Relaxed structures from a DFT study of the aqueous oxidation of the Si-H bond of SiH(SiH3)2-H (a cluster model of silicon) by HOCl; 3 further explicit waters, one-step oxidation

They can include metastable forms and fragments. Learned potentials proposed many of the starting structures.

The reactants' complex (1 Cl, 15 H, 4 O and 3 Si atoms, singlet), relaxed in B3LYP-D4 in a continuum of water:
23
pbc="F F F"
Si 1.218 -0.674 -2.472
Si -0.961 -0.379 -1.638
Si -1.581 1.881 -1.746
H -1.061 -0.874 -0.241
O 1.22 0.675 0.496
Cl 2.649 1.585 0.66
O -0.915 1.142 2.285
O -0.671 -1.519 2.968
O 1.624 -1.635 1.538
H 1.959 0.612 -2.502
H 1.162 -1.195 -3.866
H 1.985 -1.648 -1.651
H -1.919 -1.173 -2.459
H -1.62 2.325 -3.166
H -0.602 2.731 -1.02
H -2.927 2.106 -1.153
H 1.439 -0.247 0.892
H -0.213 1.125 1.6
H -1.732 1.346 1.805
H -0.84 -0.559 2.799
H -0.561 -1.593 3.928
H 1.545 -2.317 0.852
H 0.801 -1.713 2.091

The products' complex (1 Cl, 15 H, 4 O and 3 Si atoms, singlet), relaxed in B3LYP-D4 in a continuum of water:
23
pbc="F F F"
Si -2.999 -0.539 -0.178
Si -1.175 0.128 -1.499
Si -0.434 2.285 -0.917
H 0.917 -0.827 -1.706
O 0.041 -1.008 -1.25
Cl 2.723 -0.353 -2.449
O 3.397 -0.987 0.507
O -0.031 0.111 2.75
O 0.991 -1.583 1.096
H -3.413 -1.93 -0.504
H -4.143 0.376 -0.434
H -2.652 -0.473 1.266
H -1.571 0.114 -2.935
H 0.119 2.273 0.465
H -1.581 3.232 -0.955
H 0.619 2.779 -1.842
H 0.543 -1.409 0.2
H 3.717 -0.184 0.949
H 3.281 -0.733 -0.447
H -0.991 -0.033 2.797
H 0.064 1.007 2.386
H 1.984 -1.336 0.941
H 0.593 -0.911 1.759
